Relaxed structures: P6/mmm CoSn(0001) on Fd-3m YRh2(111)

1 cell of CoSn(0001) on 1 of YRh2(111), with [2-1-10] along [10-1]; the film is strained by +1.1% and +1.1% in the plane and −0.5% along its normal. The learned potential PET-MAD placed the film on the substrate, for up to three pairs of terminations. DFT then relaxed up to 6 Å on each side of the interface, with the rest of the substrate held and the rest of the film rigid, and the same atoms of each slab alone.

The interface (9 Co, 12 Rh, 9 Sn and 6 Y atoms), relaxed in r2SCAN+rVV10:
36
Lattice="5.2905 0 0 -2.6452 4.5817 0 0 0 38.4" pbc="T T F"
Y 0.018 3.054 6.912
Rh 1.309 0.745 8.299
Rh 3.999 0.751 8.308
Rh 2.653 3.078 8.302
Y 0.001 3.056 10.038
Rh 2.645 1.528 10.38
Y -0.001 0 10.989
Rh 2.645 0 12.608
Rh -1.323 2.291 12.608
Rh 1.323 2.291 12.608
Y -0.001 0.038 14.222
Rh -0.015 3.051 14.755
Y 2.645 1.594 15.369
Rh 1.343 3.96 16.806
Rh -1.314 3.95 16.877
Rh 0.01 1.645 17.072
Y 2.681 1.693 18.701
Rh 2.595 4.376 19.116
Sn 0.047 3.293 19.222
Co 2.931 0.573 21.244
Co -1.267 3.019 21.317
Co 1.565 2.972 21.294
Sn 0.239 0.803 21.437
Sn 2.819 2.111 23.351
Sn 0.171 3.661 23.361
Sn 0.173 0.594 25.434
Co 2.816 0.592 25.434
Co -1.148 2.884 25.434
Co 1.498 2.886 25.434
Sn 0.174 3.648 27.459
Sn 2.818 2.122 27.554
Co 2.816 0.512 29.551
Co -1.079 2.925 29.55
Co 1.428 2.924 29.551
Sn 0.172 0.595 29.748
Sn 2.821 2.12 31.52

The strained slab of P6/mmm CoSn(0001) alone (9 Co and 9 Sn atoms), relaxed in r2SCAN+rVV10:
18
Lattice="5.2905 0 0 -2.6452 4.5817 0 0 0 25.6" pbc="T T F"
Sn 0.147 3.629 6.729
Sn 0.147 0.575 8.466
Co 2.794 0.671 8.684
Co -1.258 2.817 8.684
Co 1.556 2.816 8.678
Sn 0.149 3.628 10.676
Sn 2.792 2.102 10.777
Sn 0.147 0.574 12.801
Co 2.791 0.573 12.8
Co -1.174 2.865 12.8
Co 1.472 2.866 12.8
Sn 0.148 3.629 14.825
Sn 2.792 2.102 14.92
Co 2.79 0.492 16.917
Co -1.105 2.906 16.917
Co 1.402 2.904 16.918
Sn 0.146 0.575 17.114
Sn 2.795 2.1 18.887

The interface (9 Co, 12 Rh, 9 Sn and 6 Y atoms), relaxed in r2SCAN+rVV10:
36
Lattice="5.2905 0 0 -2.6452 4.5817 0 0 0 38.4" pbc="T T F"
Y 0.018 3.054 6.95
Rh 1.309 0.745 8.337
Rh 3.999 0.751 8.345
Rh 2.653 3.078 8.339
Y 0.001 3.056 10.076
Rh 2.645 1.528 10.418
Y -0.001 0 11.026
Rh 2.645 0 12.646
Rh -1.323 2.291 12.646
Rh 1.323 2.291 12.646
Y 5.289 0.001 14.308
Rh -0.004 3.057 14.775
Y 2.647 1.527 15.399
Rh 0.007 1.547 16.937
Rh -1.309 3.811 16.937
Rh 1.303 3.809 16.945
Y 2.645 1.534 18.673
Rh 5.284 0.005 19.059
Sn -0.001 3.071 20.653
Co 1.301 0.771 21.022
Co 3.985 0.77 21.023
Co 2.642 3.087 21.023
Sn -0.001 0.013 23.088
Sn 2.643 1.54 23.074
Co 1.321 0.779 25.148
Co 3.965 0.777 25.149
Sn -0.001 3.068 25.133
Co 2.644 3.067 25.148
Sn -0.001 0.013 27.223
Sn 2.644 1.542 27.224
Co 1.317 0.783 29.292
Co 3.964 0.771 29.291
Sn -0.003 3.067 29.323
Co 2.649 3.07 29.293
Sn -0.002 0.015 31.416
Sn 2.642 1.542 31.412

The strained slab of P6/mmm CoSn(0001) alone (9 Co and 9 Sn atoms), relaxed in r2SCAN+rVV10:
18
Lattice="5.2905 0 0 -2.6452 4.5817 0 0 0 24" pbc="T T F"
Sn -0.018 3.082 6.641
Co 1.317 0.795 6.957
Co 3.975 0.777 6.951
Co 2.631 3.067 6.957
Sn 0.001 0.015 8.954
Sn 2.648 1.541 8.953
Co 1.324 0.779 11.032
Co 3.969 0.778 11.032
Sn 0.002 3.069 11.009
Co 2.647 3.069 11.032
Sn 0.002 0.014 13.107
Sn 2.647 1.543 13.108
Co 1.319 0.784 15.176
Co 3.967 0.772 15.175
Sn 0 3.068 15.207
Co 2.652 3.071 15.177
Sn 0.001 0.016 17.299
Sn 2.645 1.544 17.295

The interface (9 Co, 12 Rh, 9 Sn and 6 Y atoms), relaxed in r2SCAN+rVV10:
36
Lattice="5.2905 0 0 -2.6452 4.5817 0 0 0 38.4" pbc="T T F"
Rh 1.311 0.756 7.465
Rh 3.977 0.752 7.46
Rh 2.642 3.064 7.463
Y -0.003 3.051 8.632
Rh 2.647 1.525 9.539
Y 2.644 4.578 9.983
Rh -1.303 2.3 11.626
Rh 1.306 2.297 11.63
Rh 0.001 4.558 11.627
Y 0 0 13.264
Rh 0.011 3.056 13.815
Y 2.653 1.525 14.284
Rh -0.001 1.503 15.941
Rh -1.342 3.82 15.945
Rh 1.322 3.819 15.963
Y 2.645 1.527 17.532
Rh 2.606 4.557 18.182
Y -0.054 3.018 18.463
Co 3.952 0.749 20.396
Sn 1.316 0.76 20.433
Co 2.618 3.053 20.39
Co 0 3.056 20.814
Sn 3.889 2.251 22.622
Sn 1.386 3.86 22.631
Sn 1.323 0.769 24.669
Co 3.971 0.767 24.696
Co -0.006 3.058 24.67
Co 2.644 3.062 24.695
Sn 3.963 2.292 26.765
Sn 1.317 3.821 26.765
Co 3.967 0.767 28.835
Co 2.637 3.05 28.833
Co -0.01 3.062 28.834
Sn 1.316 0.764 28.865
Sn 3.962 2.294 30.957
Sn 1.315 3.821 30.953
